Relaxed structures: Pn-3m SiC2N4(110) on I-42d CuInS2(110)

2 cells of SiC2N4(110) on 3 of CuInS2(110), with [001] along [1-11]; the film is strained by +2.4% and +1.4% in the plane and −2.6% along its normal. The learned potential PET-MAD placed the film on the substrate, for up to three pairs of terminations. DFT then relaxed up to 6 Å on each side of the interface, with the rest of the substrate held and the rest of the film rigid, and the same atoms of each slab alone.

The interface (32 C, 36 Cu, 36 In, 64 N, 72 S and 16 Si atoms), relaxed in r2SCAN+rVV10:
256
Lattice="6.7768 0 0 -0.1764 19.1043 0 0 0 53.76" pbc="T T F"
S 1.046 3.769 7.077
S 5.505 10.137 7.077
S 3.187 16.505 7.077
S 5.702 0.843 7.201
S 3.384 7.211 7.201
S 1.066 13.579 7.201
In 1.35 5.997 7.809
In 5.809 12.365 7.809
In 3.491 18.733 7.809
Cu 5.923 2.984 7.877
Cu 3.605 9.352 7.877
Cu 1.288 15.72 7.877
Cu 2.058 3.312 9.059
S 4.342 3.916 9.146
Cu 6.517 9.68 9.059
S 2.024 10.284 9.146
Cu 4.199 16.048 9.059
S 6.483 16.652 9.146
In 0.067 0.03 9.226
In 4.526 6.399 9.226
In 2.209 12.767 9.226
S 2.329 0.976 9.366
S 0.012 7.344 9.366
S 4.471 13.712 9.366
S 1.138 4.064 11.051
S 5.597 10.432 11.051
S 3.279 16.8 11.051
Cu 3.407 -0.001 11.161
In 5.593 3.179 11.161
Cu 1.089 6.367 11.161
In 3.276 9.547 11.161
Cu 5.548 12.735 11.161
In 0.958 15.915 11.161
S 5.591 0.704 11.286
S 3.273 7.072 11.286
S 0.955 13.44 11.286
S 2.187 0.704 12.997
S 6.646 7.072 12.997
S 4.328 13.44 12.997
Cu 0 0 13.11
In 2.229 3.184 13.11
Cu 4.459 6.368 13.11
In -0.088 9.552 13.11
Cu 2.141 12.736 13.11
In 4.371 15.92 13.11
S 4.546 4.072 13.223
S 2.228 10.441 13.223
S -0.09 16.809 13.223
S 5.705 0.888 14.941
S 3.387 7.256 14.941
S 1.069 13.625 14.941
In 3.388 0 15.054
Cu 5.618 3.184 15.054
In 1.071 6.368 15.054
Cu 3.3 9.552 15.054
In 5.53 12.736 15.054
Cu 0.983 15.92 15.054
S 1.028 3.888 15.167
S 5.487 10.256 15.167
S 3.169 16.624 15.167
S 4.416 3.888 16.884
S 2.099 10.256 16.884
S 6.558 16.624 16.884
In 0 0 16.997
Cu 2.229 3.184 16.997
In 4.459 6.368 16.997
Cu -0.088 9.552 16.997
In 2.141 12.736 16.997
Cu 4.371 15.92 16.997
S 2.316 0.888 17.11
S -0.001 7.256 17.11
S 4.458 13.625 17.11
S 1.157 4.072 18.828
S 5.617 10.441 18.828
S 3.299 16.809 18.828
Cu 3.388 0 18.941
In 5.618 3.184 18.941
Cu 1.071 6.368 18.941
In 3.3 9.552 18.941
Cu 5.53 12.736 18.941
In 0.983 15.92 18.941
S 5.575 0.704 19.054
S 3.257 7.072 19.054
S 0.94 13.44 19.054
S 2.187 0.704 20.771
S 6.646 7.072 20.771
S 4.328 13.44 20.771
Cu 0 0 20.884
In 2.229 3.184 20.884
Cu 4.459 6.368 20.884
In -0.088 9.552 20.884
Cu 2.141 12.736 20.884
In 4.371 15.92 20.884
S 4.546 4.072 20.997
S 2.228 10.441 20.997
S -0.09 16.809 20.997
S 5.705 0.888 22.715
S 3.387 7.256 22.715
S 1.069 13.625 22.715
In 3.388 0 22.828
Cu 5.618 3.184 22.828
In 1.071 6.368 22.828
Cu 3.3 9.552 22.828
In 5.53 12.736 22.828
Cu 0.983 15.92 22.828
S 1.028 3.888 22.941
S 5.487 10.256 22.941
S 3.169 16.624 22.941
S 6.564 16.642 24.648
S 4.434 3.873 24.695
Cu -0.023 9.444 24.657
S 2.119 10.225 24.662
In 6.754 0.024 24.801
Cu 2.232 3.195 24.799
In 4.437 6.369 24.788
In 2.14 12.69 24.754
Cu 4.366 16.008 24.809
S 2.313 0.881 24.915
S 0.006 7.193 24.908
S 4.422 13.694 24.874
Cu 5.783 12.572 26.216
S 5.605 10.38 26.397
S 1.141 4.171 26.591
In 0.976 15.938 26.707
S 3.295 16.851 26.656
In 5.655 3.211 26.784
S 3.208 7.075 26.832
In 3.305 9.562 26.771
S 0.962 13.442 26.833
Cu 3.247 0.092 26.921
S 5.529 0.712 26.872
Cu 0.949 6.485 26.921
In 2.483 2.837 28.137
Cu 4.805 6.221 28.162
Cu 0.129 18.874 28.192
In -0.01 9.479 28.376
Cu 2.309 12.559 28.377
S 4.496 4.084 28.831
S 6.705 7.1 28.837
S 2.258 10.387 28.825
In 4.35 16.133 28.776
S -0.019 16.7 28.792
S 2.218 0.612 28.893
S 3.887 13.758 29.452
N 5.591 10.722 29.697
N 3.843 17.298 30.486
C 5.689 10.263 30.796
C 4.74 17.973 30.911
N 5.645 18.717 31.324
Si 3.278 13.857 31.482
N 1.988 14.921 31.748
N 1.456 5.488 31.84
N 5.748 9.78 31.942
N 2.775 12.307 31.938
C 1.508 15.995 32.003
N 2.375 2.837 32.101
C 1.21 6.683 32.086
C 1.842 1.732 32.191
Si 2.622 4.422 32.217
N 1.376 0.658 32.321
N 0.923 7.794 32.347
N 0.978 17.03 32.318
C 2.175 11.356 32.352
Si 0.094 18.44 32.429
N 4.581 14.301 32.49
Si 0.306 9.347 32.831
N 1.633 10.375 32.818
N 3.932 4.974 33.036
C 5.058 14.175 33.595
C 4.8 4.722 33.858
N 6.229 18.55 34.018
N 6.484 9.101 34.421
C 5.085 18.729 34.377
N 5.662 4.514 34.649
C 5.282 9.185 34.606
N 5.548 14.08 34.691
N 3.946 18.93 34.728
N 4.089 9.256 34.771
N 2.236 1.223 36.08
C 1.454 2.14 36.08
N 0.691 3.072 36.084
Si 6.579 4.525 36.086
N 0.665 5.989 36.088
C 1.406 6.936 36.094
N 2.156 7.875 36.096
Si 3.035 9.327 36.086
N 2.148 10.775 36.08
C 1.366 11.692 36.08
N 0.602 12.624 36.084
Si 6.491 14.077 36.086
N 0.577 15.541 36.088
C 1.318 16.488 36.094
N 2.068 17.427 36.096
Si 2.947 18.88 36.086
N 5.606 4.531 37.453
N 4.01 9.336 37.455
N 5.518 14.083 37.453
N 3.922 18.889 37.455
C 4.815 4.552 38.36
C 4.782 9.325 38.375
C 4.727 14.105 38.36
C 4.694 18.878 38.375
N 4.035 4.56 39.275
N 5.558 9.302 39.292
N 3.947 14.112 39.275
N 5.47 18.854 39.292
N 0.71 1.212 40.66
C 1.45 2.16 40.665
N 2.2 3.099 40.667
Si 3.079 4.551 40.657
N 2.192 5.999 40.651
C 1.41 6.916 40.651
N 0.647 7.848 40.655
Si 6.535 9.301 40.657
N 0.621 10.765 40.66
C 1.362 11.712 40.665
N 2.112 12.651 40.667
Si 2.991 14.103 40.657
N 2.103 15.552 40.651
C 1.322 16.468 40.651
N 0.558 17.401 40.655
Si 6.447 18.853 40.657
N 4.054 4.56 42.026
N 5.562 9.307 42.025
N 3.966 14.112 42.026
N 5.474 18.859 42.025
C 5.198 4.517 42.419
C 5.11 14.069 42.419
C 4.7 8.817 42.68
C 4.612 18.369 42.68
N 6.336 4.469 42.823
N 6.248 14.022 42.823
N 3.822 8.277 43.366
N 3.734 17.829 43.366
N 2.688 1.192 44.014
N 2.6 10.744 44.014
Si 2.558 9.12 44.076
Si 2.469 18.672 44.076
C 1.957 2.174 44.237
C 1.869 11.726 44.237
N 1.346 3.159 44.428
Si 0.145 4.39 44.433
N 1.258 12.712 44.428
Si 0.057 13.942 44.433
N 1.054 5.859 44.62
N 0.966 15.411 44.62
C 1.225 7.02 44.676
C 1.137 16.573 44.676
N 1.352 8.267 44.768
N 1.264 17.819 44.768
N 5.806 4.146 45.581
N 5.718 13.698 45.581
C 4.824 4.739 46.148
C 4.736 14.292 46.148
N 3.891 5.238 46.68
N 3.803 14.79 46.68

The strained slab of Pn-3m SiC2N4(110) alone (32 C, 64 N and 16 Si atoms), relaxed in r2SCAN+rVV10:
112
Lattice="6.7768 0 0 -0.1764 19.1043 0 0 0 30.72" pbc="T T F"
N 6.033 8.565 8.483
N 4.386 14.612 8.587
N 2.825 12.101 8.688
C 4.909 15.702 8.674
N 5.437 16.81 8.682
C 5.195 7.617 8.77
N 4.436 6.749 9.027
C 2.126 11.143 9.014
N 0.314 0.245 9.055
N 1.714 14.594 9.112
N 1.466 10.183 9.292
Si 3.122 13.642 9.284
C 0.902 1.25 9.359
C 1.487 15.745 9.375
N 1.477 2.295 9.631
N 1.261 16.914 9.633
Si 6.562 17.724 9.584
Si 0.33 8.957 9.665
N 1.436 5.087 9.943
C 1.385 6.332 10
Si 2.216 3.691 10.092
N 1.267 7.503 10.086
N 3.687 3.515 10.806
N 3.473 13.537 10.954
N 6.346 9.38 11.166
N 5.975 17.956 11.161
C 4.626 4.012 11.42
C 4.522 13.806 11.499
C 5.217 9.332 11.605
C 4.946 18.427 11.587
N 5.574 4.418 12.02
N 5.563 14.117 12.014
N 3.942 18.94 12.014
N 4.093 9.327 12.06
N 2.264 1.206 13.389
C 1.483 2.123 13.388
N 0.719 3.055 13.392
Si 6.607 4.508 13.394
N 0.694 5.972 13.397
C 1.435 6.919 13.403
N 2.185 7.859 13.405
Si 3.063 9.31 13.394
N 2.176 10.759 13.389
C 1.395 11.675 13.388
N 0.631 12.607 13.392
Si 6.519 14.06 13.394
N 0.606 15.524 13.397
C 1.346 16.471 13.403
N 2.096 17.411 13.405
Si 2.975 18.863 13.394
N 5.634 4.514 14.762
N 4.039 9.319 14.763
N 5.546 14.066 14.762
N 3.95 18.872 14.763
C 4.844 4.535 15.668
C 4.81 9.308 15.684
C 4.755 14.088 15.668
C 4.722 18.861 15.684
N 4.064 4.543 16.584
N 5.587 9.285 16.6
N 3.975 14.095 16.584
N 5.499 18.837 16.6
N 0.738 1.196 17.968
C 1.479 2.143 17.974
N 2.229 3.082 17.976
Si 3.107 4.534 17.966
N 2.22 5.982 17.96
C 1.439 6.899 17.959
N 0.675 7.831 17.964
Si 6.563 9.284 17.965
N 0.65 10.748 17.968
C 1.391 11.695 17.974
N 2.14 12.634 17.976
Si 3.019 14.086 17.966
N 2.132 15.535 17.96
C 1.351 16.451 17.959
N 0.587 17.384 17.964
Si 6.475 18.836 17.965
N 4.083 4.543 19.334
N 5.59 9.29 19.333
N 3.995 14.095 19.334
N 5.502 18.842 19.333
C 5.226 4.5 19.727
C 5.138 14.052 19.727
C 4.729 8.8 19.988
C 4.64 18.353 19.988
N 6.364 4.452 20.132
N 6.276 14.005 20.132
N 3.851 8.26 20.674
N 3.763 17.812 20.674
N 2.716 1.175 21.322
N 2.628 10.727 21.322
Si 2.586 9.103 21.384
Si 2.498 18.655 21.384
C 1.986 2.157 21.546
C 1.897 11.709 21.546
N 1.374 3.143 21.736
Si 0.173 4.373 21.741
N 1.286 12.695 21.736
Si 0.085 13.925 21.741
N 1.082 5.842 21.928
N 0.994 15.395 21.928
C 1.254 7.003 21.985
C 1.165 16.556 21.985
N 1.38 8.25 22.076
N 1.292 17.802 22.076
N 5.835 4.129 22.89
N 5.746 13.681 22.89
C 4.852 4.723 23.456
C 4.764 14.275 23.456
N 3.92 5.221 23.988
N 3.832 14.773 23.988
